Relaxed structures: Fm-3m Au(100) on Fm-3m Ag(100)

1 cell of Au(100) on 1 of Ag(100), with [01-1] along [011]; the film is strained by −0.7% and −0.7% in the plane and +1.1% along its normal. The learned potential PET-MAD placed the film on the substrate, for up to three pairs of terminations. DFT then relaxed up to 6 Å on each side of the interface, with the rest of the substrate held and the rest of the film rigid, and the same atoms of each slab alone.

The interface (Ag6Au6), relaxed in r2SCAN+rVV10:
12
Lattice="2.8869 0 0 0 2.8869 0 0 0 35.84" pbc="T T F"
Ag 1.441 1.445 6.609
Ag 2.885 0 8.617
Ag 1.444 1.445 10.663
Ag 2.885 0.002 12.717
Ag 1.439 1.446 14.758
Ag 2.881 0.001 16.79
Au 1.435 1.446 18.839
Au 2.875 0.002 20.903
Au 1.428 1.447 22.96
Au 2.869 0.003 25.019
Au 1.419 1.436 27.111
Au 2.865 2.881 29.178

The strained slab of Fm-3m Au(100) alone (Au6), relaxed in r2SCAN+rVV10:
6
Lattice="2.8869 0 0 0 2.8869 0 0 0 24" pbc="T T F"
Au 1.433 1.434 6.884
Au 2.873 2.88 8.905
Au 1.426 1.443 10.959
Au 2.866 0.005 13.041
Au 1.416 1.438 15.134
Au 2.861 2.883 17.201
